Relaxed structures from a DFT study of Zn on Rh's site at the 1/2⟨110⟩ edge dislocation in Rh (Fm-3m)

They can include metastable forms and reference structures, such as a clean host or a free molecule. Learned potentials proposed many of the starting structures, and made any amorphous part.

The defect in the dipole's cell (Rh743Zn), relaxed in PBEsol with the first 502 atoms held:
744
Lattice="41.6992 0 0 0.0692 26.1953 2.3156 0 0 9.2623" pbc="T T T"
Rh 16.78 1.034 0.742
Rh 36.153 1.019 0.745
Rh 14 1.176 0.719
Rh 38.925 1.153 0.724
Rh 0.006 1.285 0.7
Rh 11.214 1.309 0.691
Rh 2.791 1.379 0.671
Rh 5.601 1.407 0.656
Rh 8.422 1.389 0.664
Rh 22.491 7.32 0.716
Rh 25.157 7.276 0.715
Rh 27.825 7.275 0.715
Rh 30.493 7.317 0.715
Rh 19.832 7.403 0.717
Rh 33.156 7.396 0.716
Rh 17.188 7.516 0.725
Rh 35.806 7.503 0.72
Rh 38.43 7.634 0.739
Rh 30.628 0.792 0.788
Rh 33.389 0.894 0.767
Rh 14.578 7.658 0.751
Rh 12.017 7.824 0.811
Rh 41.007 7.792 0.788
Rh 1.848 7.905 0.868
Rh 4.384 7.889 0.949
Rh 9.481 7.899 0.9
Rh 6.939 7.875 0.963
Rh 7.033 3.547 1.344
Rh 12.718 3.399 1.441
Rh 1.308 3.503 1.411
Rh 9.903 3.521 1.391
Rh 4.162 3.551 1.354
Rh 23.738 2.932 1.529
Rh 26.478 2.904 1.532
Rh 29.216 2.93 1.529
Rh 20.998 3.008 1.517
Rh 31.953 3.004 1.519
Rh 18.252 3.119 1.499
Rh 34.696 3.109 1.502
Rh 37.447 3.234 1.481
Rh 15.493 3.253 1.474
Rh 40.213 3.371 1.452
Rh 31.776 9.541 1.483
Rh 34.407 9.638 1.492
Rh 15.987 9.783 1.515
Rh 37.022 9.764 1.509
Rh 13.395 9.936 1.548
Rh 39.62 9.91 1.537
Rh 36.844 16.389 1.54
Rh 0.509 10.043 1.577
Rh 3.093 10.103 1.615
Rh 5.663 10.103 1.632
Rh 8.229 10.099 1.623
Rh 10.809 10.058 1.59
Rh 39.457 16.518 1.558
Rh 0.388 16.619 1.567
Rh 10.941 16.633 1.568
Rh 3.026 16.684 1.574
Rh 5.665 16.708 1.577
Rh 8.304 16.691 1.575
Rh 5.607 5.671 1.94
Rh 2.731 5.662 2.002
Rh 8.459 5.662 1.965
Rh 11.401 5.601 2.108
Rh 16.992 5.339 2.244
Rh 35.967 5.327 2.25
Rh 14.24 5.472 2.208
Rh 38.702 5.452 2.223
Rh 41.498 5.583 2.156
Rh 7.062 25.436 2.25
Rh 22.426 5.138 2.272
Rh 25.132 5.09 2.277
Rh 27.836 5.09 2.277
Rh 30.541 5.136 2.273
Rh 19.714 5.225 2.262
Rh 33.25 5.219 2.264
Rh 33.052 11.78 2.257
Rh 35.662 11.901 2.276
Rh 38.263 12.043 2.299
Rh 14.754 12.065 2.305
Rh 12.157 12.201 2.336
Rh 40.862 12.181 2.328
Rh 35.438 18.519 2.309
Rh 38.056 18.652 2.33
Rh 1.667 18.846 2.336
Rh 12.33 18.779 2.334
Rh 40.704 18.763 2.335
Rh 4.334 18.893 2.336
Rh 7.002 18.897 2.336
Rh 9.669 18.858 2.336
Rh 34.92 25 2.33
Rh 37.693 25.135 2.309
Rh 15.367 25.154 2.306
Rh 12.598 25.284 2.283
Rh 40.458 25.262 2.287
Rh 1.52 25.368 2.266
Rh 4.286 25.429 2.251
Rh 9.834 25.385 2.261
Rh 1.765 12.274 2.36
Rh 4.365 12.309 2.383
Rh 6.959 12.308 2.386
Rh 9.555 12.281 2.368
Rh 15.391 1.105 3.046
Rh 37.538 1.086 3.05
Rh 12.607 1.247 3.021
Rh 40.314 1.221 3.028
Rh 1.398 1.339 3
Rh 4.191 1.401 2.976
Rh 7.014 1.404 2.972
Rh 9.82 1.358 2.991
Rh 23.824 7.293 3.031
Rh 26.491 7.27 3.03
Rh 29.16 7.291 3.031
Rh 21.16 7.357 3.032
Rh 31.826 7.352 3.031
Rh 34.484 7.447 3.033
Rh 18.507 7.456 3.035
Rh 15.878 7.583 3.05
Rh 37.122 7.566 3.042
Rh 34.305 14.039 3.05
Rh 32.009 0.839 3.093
Rh 34.77 0.955 3.071
Rh 13.291 7.742 3.093
Rh 39.725 7.71 3.074
Rh 0.58 7.864 3.14
Rh 36.904 14.182 3.078
Rh 13.514 14.338 3.102
Rh 39.507 14.319 3.099
Rh 0.423 14.427 3.116
Rh 10.9 14.44 3.12
Rh 3.044 14.491 3.131
Rh 5.663 14.512 3.139
Rh 8.281 14.496 3.134
Rh 36.52 20.767 3.131
Rh 39.245 20.887 3.111
Rh 0.26 20.987 3.099
Rh 11.084 21.003 3.098
Rh 2.967 21.057 3.092
Rh 5.671 21.086 3.089
Rh 8.376 21.067 3.091
Rh 3.115 7.908 3.229
Rh 10.748 7.88 3.169
Rh 5.66 7.875 3.282
Rh 8.213 7.888 3.255
Rh 2.727 3.541 3.696
Rh 5.598 3.55 3.658
Rh 8.47 3.543 3.677
Rh 11.318 3.47 3.736
Rh 25.108 2.911 3.847
Rh 27.847 2.91 3.847
Rh 22.369 2.965 3.84
Rh 30.584 2.962 3.841
Rh 19.627 3.06 3.824
Rh 33.324 3.054 3.827
Rh 16.875 3.184 3.803
Rh 36.07 3.17 3.808
Rh 14.108 3.325 3.774
Rh 38.828 3.302 3.783
Rh 41.604 3.441 3.75
Rh 30.457 9.506 3.795
Rh 33.093 9.586 3.803
Rh 17.29 9.713 3.82
Rh 35.717 9.698 3.815
Rh 38.323 9.835 3.837
Rh 14.689 9.859 3.846
Rh 35.545 16.317 3.842
Rh 1.567 23.199 3.843
Rh 9.782 23.215 3.841
Rh 4.304 23.256 3.836
Rh 7.043 23.263 3.835
Rh 12.102 10.006 3.884
Rh 40.914 9.983 3.872
Rh 1.802 10.084 3.913
Rh 4.38 10.106 3.942
Rh 6.945 10.101 3.946
Rh 9.517 10.087 3.924
Rh 38.149 16.457 3.866
Rh 12.256 16.589 3.879
Rh 40.77 16.573 3.879
Rh 1.706 16.656 3.886
Rh 4.346 16.701 3.892
Rh 6.985 16.704 3.892
Rh 9.623 16.667 3.887
Rh 35.018 22.852 3.903
Rh 37.778 22.985 3.877
Rh 12.524 23.124 3.856
Rh 40.526 23.104 3.858
Rh 9.921 5.642 4.338
Rh 4.181 5.672 4.271
Rh 7.027 5.668 4.258
Rh 1.252 5.631 4.398
Rh 15.623 5.404 4.545
Rh 12.839 5.542 4.488
Rh 40.089 5.519 4.515
Rh 23.779 5.109 4.591
Rh 26.484 5.084 4.593
Rh 29.188 5.107 4.591
Rh 21.071 5.178 4.583
Rh 31.895 5.173 4.585
Rh 18.355 5.279 4.57
Rh 34.607 5.27 4.573
Rh 37.33 5.388 4.554
Rh 34.359 11.836 4.581
Rh 36.964 11.971 4.602
Rh 13.456 12.138 4.636
Rh 39.562 12.115 4.629
Rh 36.742 18.589 4.638
Rh 39.378 18.711 4.65
Rh 36.308 25.068 4.635
Rh 13.981 25.221 4.61
Rh 39.076 25.2 4.614
Rh 0.14 25.319 4.592
Rh 11.216 25.34 4.587
Rh 2.901 25.405 4.573
Rh 5.673 25.44 4.565
Rh 8.449 25.417 4.569
Rh 0.464 12.235 4.659
Rh 10.856 12.248 4.668
Rh 3.066 12.298 4.689
Rh 5.662 12.311 4.703
Rh 8.256 12.3 4.695
Rh 0.334 18.808 4.651
Rh 11.001 18.823 4.651
Rh 3 18.874 4.652
Rh 5.669 18.9 4.652
Rh 8.336 18.883 4.652
Rh 33.53 24.933 4.658
Rh 0.006 1.285 5.331
Rh 11.214 1.309 5.322
Rh 2.791 1.379 5.302
Rh 5.601 1.407 5.287
Rh 8.422 1.389 5.295
Rh 22.491 7.32 5.347
Rh 25.157 7.276 5.346
Rh 27.825 7.275 5.346
Rh 30.493 7.317 5.347
Rh 19.832 7.403 5.348
Rh 33.156 7.396 5.347
Rh 30.628 0.792 5.419
Rh 33.389 0.894 5.398
Rh 16.78 1.034 5.373
Rh 36.153 1.019 5.376
Rh 14 1.176 5.35
Rh 38.925 1.153 5.355
Rh 17.188 7.516 5.356
Rh 35.806 7.503 5.351
Rh 38.43 7.634 5.37
Rh 14.578 7.658 5.382
Rh 12.017 7.824 5.443
Rh 41.007 7.792 5.419
Rh 35.604 14.11 5.38
Rh 38.204 14.253 5.405
Rh 12.208 14.394 5.427
Rh 40.813 14.378 5.423
Rh 1.733 14.465 5.44
Rh 9.59 14.474 5.443
Rh 37.885 20.829 5.435
Rh 40.603 20.94 5.42
Rh 1.614 21.026 5.41
Rh 9.729 21.04 5.409
Rh 12.44 20.958 5.419
Rh 4.32 21.077 5.406
Rh 7.023 21.083 5.405
Rh 1.848 7.905 5.5
Rh 9.481 7.899 5.531
Rh 4.354 14.506 5.452
Rh 6.972 14.509 5.454
Rh 35.145 20.702 5.464
Rh 4.384 7.889 5.58
Rh 6.939 7.875 5.594
Rh 1.308 3.503 6.042
Rh 7.033 3.547 5.975
Rh 9.903 3.521 6.022
Rh 4.162 3.551 5.985
Rh 20.998 3.008 6.148
Rh 18.252 3.119 6.13
Rh 34.696 3.109 6.133
Rh 37.447 3.234 6.112
Rh 15.493 3.252 6.105
Rh 12.718 3.399 6.072
Rh 40.213 3.371 6.083
Rh 31.776 9.541 6.114
Rh 34.407 9.638 6.123
Rh 15.987 9.783 6.147
Rh 37.022 9.764 6.14
Rh 5.673 23.266 6.15
Rh 23.738 2.932 6.16
Rh 26.478 2.904 6.163
Rh 29.216 2.93 6.161
Rh 31.953 3.004 6.15
Rh 13.395 9.936 6.179
Rh 39.62 9.91 6.169
Rh 0.509 10.043 6.208
Rh 3.093 10.103 6.246
Rh 10.809 10.058 6.221
Rh 36.844 16.389 6.171
Rh 39.457 16.518 6.189
Rh 0.388 16.619 6.198
Rh 10.941 16.633 6.199
Rh 3.026 16.684 6.205
Rh 5.665 16.708 6.208
Rh 8.304 16.691 6.206
Rh 36.4 22.92 6.205
Rh 39.153 23.047 6.183
Rh 13.897 23.066 6.181
Rh 0.198 23.155 6.166
Rh 2.935 23.233 6.154
Rh 8.413 23.245 6.153
Rh 11.152 23.174 6.163
Rh 5.663 10.103 6.263
Rh 8.229 10.099 6.254
Rh 2.731 5.662 6.633
Rh 5.607 5.671 6.571
Rh 8.459 5.662 6.597
Rh 11.401 5.601 6.739
Rh 14.24 5.472 6.839
Rh 41.498 5.583 6.787
Rh 22.426 5.138 6.903
Rh 25.132 5.09 6.908
Rh 27.836 5.09 6.908
Rh 30.541 5.136 6.904
Rh 19.714 5.225 6.893
Rh 33.25 5.219 6.895
Rh 16.992 5.339 6.875
Rh 35.967 5.327 6.881
Rh 38.702 5.452 6.854
Rh 33.052 11.78 6.888
Rh 35.662 11.901 6.907
Rh 38.263 12.043 6.93
Rh 14.754 12.065 6.936
Rh 35.438 18.519 6.94
Rh 37.693 25.135 6.94
Rh 15.367 25.154 6.937
Rh 12.598 25.284 6.914
Rh 40.458 25.262 6.919
Rh 1.52 25.368 6.897
Rh 4.286 25.429 6.883
Rh 7.062 25.436 6.881
Rh 9.834 25.385 6.892
Rh 12.157 12.201 6.967
Rh 40.862 12.181 6.959
Rh 1.765 12.274 6.991
Rh 4.365 12.309 7.014
Rh 6.959 12.308 7.017
Rh 9.555 12.281 6.999
Rh 38.056 18.652 6.961
Rh 1.667 18.846 6.967
Rh 12.33 18.779 6.965
Rh 40.704 18.763 6.967
Rh 4.334 18.893 6.967
Rh 7.002 18.897 6.967
Rh 9.669 18.858 6.967
Rh 34.92 25 6.961
Rh 1.398 1.339 7.631
Rh 4.191 1.401 7.607
Rh 7.014 1.404 7.603
Rh 9.82 1.358 7.622
Rh 32.009 0.839 7.724
Rh 34.77 0.955 7.702
Rh 15.391 1.105 7.677
Rh 37.538 1.086 7.681
Rh 12.607 1.247 7.652
Rh 40.314 1.221 7.659
Rh 23.824 7.293 7.662
Rh 26.491 7.27 7.661
Rh 29.16 7.291 7.662
Rh 21.16 7.357 7.663
Rh 31.826 7.352 7.662
Rh 34.484 7.447 7.663
Rh 18.507 7.456 7.666
Rh 15.878 7.583 7.681
Rh 37.122 7.566 7.673
Rh 13.291 7.742 7.723
Rh 39.725 7.71 7.705
Rh 34.305 14.039 7.682
Rh 36.904 14.182 7.709
Rh 13.514 14.338 7.733
Rh 39.507 14.319 7.73
Rh 0.423 14.427 7.747
Rh 39.245 20.887 7.742
Rh 0.26 20.987 7.73
Rh 11.084 21.003 7.729
Rh 2.967 21.057 7.723
Rh 5.671 21.086 7.721
Rh 8.376 21.067 7.722
Rh 0.58 7.864 7.771
Rh 10.748 7.88 7.8
Rh 10.9 14.44 7.751
Rh 3.044 14.491 7.762
Rh 5.663 14.512 7.77
Rh 8.281 14.496 7.765
Rh 36.52 20.767 7.763
Rh 3.115 7.909 7.86
Rh 5.66 7.875 7.913
Rh 8.213 7.888 7.885
Rh 2.727 3.541 8.327
Rh 5.598 3.55 8.288
Rh 8.47 3.543 8.308
Rh 16.874 3.183 8.434
Rh 36.07 3.17 8.439
Rh 14.108 3.325 8.405
Rh 38.828 3.302 8.414
Rh 41.604 3.441 8.381
Rh 11.318 3.469 8.366
Rh 30.457 9.506 8.426
Rh 33.093 9.586 8.434
Rh 35.717 9.698 8.446
Rh 25.108 2.911 8.478
Rh 27.847 2.91 8.478
Rh 22.369 2.965 8.471
Rh 30.584 2.962 8.472
Rh 19.627 3.06 8.455
Rh 33.324 3.054 8.457
Rh 17.29 9.713 8.451
Rh 38.323 9.835 8.468
Rh 14.689 9.859 8.477
Rh 12.102 10.006 8.515
Rh 40.914 9.983 8.503
Rh 1.802 10.084 8.544
Rh 35.545 16.317 8.473
Rh 38.149 16.457 8.497
Rh 12.256 16.589 8.51
Rh 40.77 16.573 8.51
Rh 1.706 16.656 8.517
Rh 4.346 16.701 8.523
Rh 6.985 16.704 8.523
Rh 9.623 16.667 8.518
Rh 35.018 22.852 8.534
Rh 37.778 22.985 8.508
Rh 12.524 23.124 8.487
Rh 40.526 23.104 8.489
Rh 1.567 23.199 8.474
Rh 9.782 23.215 8.472
Rh 4.304 23.256 8.467
Rh 7.043 23.263 8.466
Rh 4.38 10.106 8.573
Rh 6.945 10.101 8.577
Rh 9.517 10.087 8.555
Rh 4.181 5.672 8.902
Rh 7.027 5.668 8.889
Rh 1.251 5.631 9.029
Rh 9.921 5.642 8.969
Rh 12.839 5.542 9.119
Rh 40.089 5.519 9.145
Rh 23.779 5.109 9.221
Rh 26.484 5.084 9.224
Rh 29.188 5.107 9.222
Rh 21.071 5.178 9.214
Rh 31.895 5.173 9.216
Rh 18.355 5.279 9.201
Rh 34.607 5.27 9.204
Rh 15.623 5.404 9.176
Rh 37.33 5.388 9.185
Rh 34.359 11.836 9.212
Rh 36.964 11.971 9.233
Rh 13.981 25.221 9.241
Rh 39.076 25.2 9.245
Rh 0.14 25.319 9.223
Rh 11.216 25.34 9.218
Rh 2.901 25.405 9.204
Rh 5.673 25.44 9.196
Rh 8.449 25.417 9.2
Rh 13.456 12.138 9.266
Rh 39.562 12.115 9.259
Rh 0.464 12.235 9.29
Rh 10.856 12.248 9.299
Rh 3.066 12.298 9.32
Rh 5.662 12.311 9.334
Rh 8.256 12.3 9.326
Rh 36.742 18.589 9.269
Rh 39.378 18.711 9.28
Rh 0.334 18.808 9.282
Rh 11.001 18.823 9.282
Rh 3 18.874 9.282
Rh 5.669 18.9 9.283
Rh 8.336 18.883 9.282
Rh 33.53 24.933 9.288
Rh 36.308 25.068 9.266
Rh 35.604 14.11 10.011
Rh 38.204 14.253 10.035
Rh 1.614 21.026 10.041
Rh 9.729 21.04 10.04
Rh 12.44 20.958 10.05
Rh 4.32 21.078 10.036
Rh 7.023 21.083 10.036
Rh 12.208 14.394 10.057
Rh 40.813 14.378 10.054
Rh 1.733 14.465 10.071
Rh 4.354 14.506 10.083
Rh 6.972 14.509 10.085
Rh 9.59 14.474 10.074
Rh 35.145 20.702 10.095
Rh 37.885 20.829 10.066
Rh 40.603 20.94 10.051
Rh 36.4 22.92 10.836
Rh 39.153 23.047 10.813
Rh 13.897 23.066 10.812
Rh 0.198 23.155 10.796
Rh 2.935 23.233 10.785
Rh 8.413 23.245 10.784
Rh 11.152 23.174 10.794
Rh 5.673 23.266 10.781
Rh 25.082 0.736 0.798
Rh 27.857 0.733 0.797
Rh 22.313 0.795 0.785
Rh 19.55 0.901 0.764
Rh 23.942 16.057 1.448
Rh 26.503 16.065 1.42
Rh 29.075 16.067 1.432
Rh 21.223 9.545 1.487
Rh 23.86 9.481 1.479
Rh 26.499 9.46 1.476
Rh 29.139 9.48 1.477
Rh 18.596 9.649 1.497
Rh 21.369 16.119 1.478
Rh 31.659 16.115 1.469
Rh 34.248 16.244 1.508
Rh 18.782 16.258 1.518
Rh 16.186 16.407 1.546
Rh 13.572 16.536 1.559
Rh 25.225 18.29 2.08
Rh 27.781 18.284 2.092
Rh 22.575 11.696 2.247
Rh 25.196 11.657 2.233
Rh 27.813 11.659 2.231
Rh 30.433 11.698 2.242
Rh 22.694 18.235 2.213
Rh 30.326 18.261 2.169
Rh 19.958 11.787 2.264
Rh 17.351 11.917 2.282
Rh 20.173 18.371 2.271
Rh 32.864 18.359 2.253
Rh 17.6 18.534 2.319
Rh 14.98 18.669 2.332
Rh 18.144 25.014 2.328
Rh 23.718 24.782 2.379
Rh 26.531 24.755 2.388
Rh 29.351 24.783 2.38
Rh 20.93 24.875 2.351
Rh 32.138 24.871 2.353
Rh 21.313 13.927 3.028
Rh 23.914 13.858 3.003
Rh 26.508 13.855 2.983
Rh 29.103 13.868 2.992
Rh 31.705 13.924 3.019
Rh 26.471 0.728 3.115
Rh 20.932 0.843 3.091
Rh 23.697 0.758 3.109
Rh 29.244 0.756 3.109
Rh 18.166 0.966 3.068
Rh 18.715 14.052 3.059
Rh 16.118 14.202 3.084
Rh 16.522 20.784 3.133
Rh 13.797 20.905 3.111
Rh 19.289 20.647 3.177
Rh 33.753 20.635 3.174
Rh 22.178 20.529 3.302
Rh 30.871 20.53 3.302
Rh 25.084 20.494 3.401
Rh 27.957 20.498 3.406
Rh 25.231 16.061 3.747
Rh 27.793 16.061 3.739
Rh 22.541 9.507 3.799
Rh 25.179 9.465 3.793
Rh 27.819 9.465 3.792
Rh 19.908 9.593 3.807
Rh 22.657 16.073 3.782
Rh 30.368 16.079 3.764
Rh 20.073 16.18 3.817
Rh 32.955 16.171 3.804
Rh 17.485 16.334 3.85
Rh 14.88 16.475 3.87
Rh 20.816 22.719 3.936
Rh 32.238 22.713 3.935
Rh 18.033 22.866 3.902
Rh 15.272 23.004 3.876
Rh 23.65 22.622 3.99
Rh 26.525 22.612 4.013
Rh 29.407 22.623 3.989
Rh 26.517 18.296 4.39
Rh 29.064 18.265 4.436
Rh 26.505 11.653 4.545
Rh 21.44 18.299 4.55
Rh 23.972 18.258 4.45
Rh 31.596 18.293 4.529
Rh 21.266 11.736 4.571
Rh 23.886 11.676 4.553
Rh 29.123 11.674 4.551
Rh 31.743 11.733 4.565
Rh 18.653 11.848 4.588
Rh 16.053 11.991 4.609
Rh 34.145 18.441 4.601
Rh 18.891 18.454 4.614
Rh 16.295 18.605 4.642
Rh 13.658 18.728 4.65
Rh 16.753 25.085 4.632
Rh 22.322 24.821 4.682
Rh 25.122 24.762 4.704
Rh 27.944 24.762 4.701
Rh 30.746 24.819 4.683
Rh 19.536 24.942 4.655
Rh 22.613 13.888 5.331
Rh 25.213 13.855 5.306
Rh 27.805 13.859 5.3
Rh 30.404 13.889 5.32
Rh 25.082 0.736 5.429
Rh 27.859 0.736 5.429
Rh 22.314 0.795 5.417
Rh 19.55 0.901 5.395
Rh 20.013 13.985 5.359
Rh 33.006 13.975 5.35
Rh 17.418 14.129 5.388
Rh 14.818 14.274 5.409
Rh 15.158 20.847 5.437
Rh 20.703 20.584 5.541
Rh 32.337 20.574 5.538
Rh 17.899 20.718 5.466
Rh 23.664 20.5 5.695
Rh 26.527 20.501 5.729
Rh 29.389 20.503 5.693
Rh 21.222 9.545 6.118
Rh 23.86 9.482 6.11
Rh 26.5 9.46 6.107
Rh 29.138 9.482 6.109
Rh 18.597 9.651 6.129
Rh 21.368 16.121 6.118
Rh 23.947 16.064 6.077
Rh 26.513 16.063 6.06
Rh 29.078 16.066 6.065
Rh 31.661 16.115 6.099
Rh 34.249 16.243 6.14
Rh 18.785 16.26 6.154
Rh 16.187 16.408 6.177
Rh 13.572 16.536 6.191
Rh 19.422 22.793 6.234
Rh 33.632 22.782 6.233
Rh 16.652 22.937 6.204
Rh 25.093 22.619 6.328
Rh 27.968 22.619 6.325
Rh 22.229 22.654 6.277
Rh 30.831 22.654 6.274
Rh 25.244 18.292 6.707
Rh 27.788 18.288 6.718
Rh 22.725 18.259 6.816
Rh 30.329 18.262 6.797
Rh 22.576 11.694 6.878
Rh 25.195 11.656 6.864
Rh 27.811 11.666 6.864
Rh 30.433 11.698 6.873
Rh 19.96 11.794 6.897
Rh 17.352 11.918 6.913
Rh 20.191 18.375 6.905
Rh 32.866 18.36 6.884
Rh 17.605 18.535 6.945
Rh 14.983 18.67 6.964
Rh 23.716 24.783 7.01
Rh 26.534 24.762 7.022
Rh 29.35 24.783 7.01
Rh 20.929 24.876 6.983
Rh 32.138 24.871 6.984
Rh 18.143 25.014 6.959
Rh 23.915 13.866 7.63
Rh 26.511 13.851 7.615
Rh 29.104 13.869 7.623
Rh 26.469 0.727 7.746
Rh 20.933 0.843 7.722
Rh 23.697 0.758 7.74
Rh 29.244 0.757 7.741
Rh 18.166 0.966 7.699
Rh 21.311 13.921 7.658
Rh 31.705 13.925 7.65
Rh 18.715 14.055 7.691
Rh 16.119 14.202 7.715
Rh 13.797 20.905 7.742
Rh 19.291 20.648 7.81
Rh 33.754 20.635 7.805
Rh 16.524 20.785 7.764
Rh 22.167 20.528 7.928
Rh 30.87 20.53 7.933
Rh 25.115 20.505 8.042
Rh 27.939 20.498 8.043
Rh 22.541 9.507 8.43
Rh 25.179 9.466 8.423
Rh 27.819 9.465 8.422
Rh 19.907 9.593 8.438
Rh 22.66 16.059 8.41
Rh 25.223 16.056 8.375
Rh 27.789 16.068 8.371
Rh 30.368 16.079 8.395
Rh 20.081 16.189 8.45
Rh 32.953 16.174 8.436
Rh 17.488 16.334 8.481
Rh 14.882 16.476 8.501
Rh 18.035 22.867 8.534
Rh 15.272 23.004 8.507
Rh 23.65 22.611 8.624
Rh 29.403 22.623 8.619
Rh 20.819 22.722 8.568
Rh 32.238 22.713 8.566
Rh 26.537 22.627 8.652
Rh 26.497 18.293 9.03
Zn 23.98 18.283 9.064
Rh 29.055 18.268 9.068
Rh 21.265 11.734 9.203
Rh 23.885 11.676 9.186
Rh 26.504 11.652 9.178
Rh 29.123 11.674 9.183
Rh 31.743 11.733 9.196
Rh 18.652 11.848 9.22
Rh 16.052 11.99 9.24
Rh 21.478 18.303 9.193
Rh 31.586 18.293 9.159
Rh 34.143 18.442 9.232
Rh 18.905 18.457 9.243
Rh 16.31 18.606 9.274
Rh 13.661 18.728 9.281
Rh 22.323 24.821 9.313
Rh 25.117 24.763 9.332
Rh 27.947 24.766 9.335
Rh 30.746 24.819 9.314
Rh 19.535 24.944 9.286
Rh 16.753 25.085 9.264
Rh 25.211 13.856 9.936
Rh 27.804 13.859 9.931
Rh 22.614 13.887 9.96
Rh 30.403 13.89 9.951
Rh 20.014 13.984 9.989
Rh 33.006 13.975 9.981
Rh 17.418 14.128 10.019
Rh 14.818 14.273 10.04
Rh 17.9 20.718 10.098
Rh 15.158 20.846 10.066
Rh 20.702 20.584 10.174
Rh 32.336 20.573 10.168
Rh 23.628 20.483 10.308
Rh 29.397 20.505 10.32
Rh 26.524 20.497 10.368
Rh 16.652 22.937 10.835
Rh 22.227 22.655 10.909
Rh 30.831 22.655 10.905
Rh 19.421 22.793 10.865
Rh 33.632 22.782 10.864
Rh 25.081 22.612 10.951
Rh 27.97 22.616 10.958
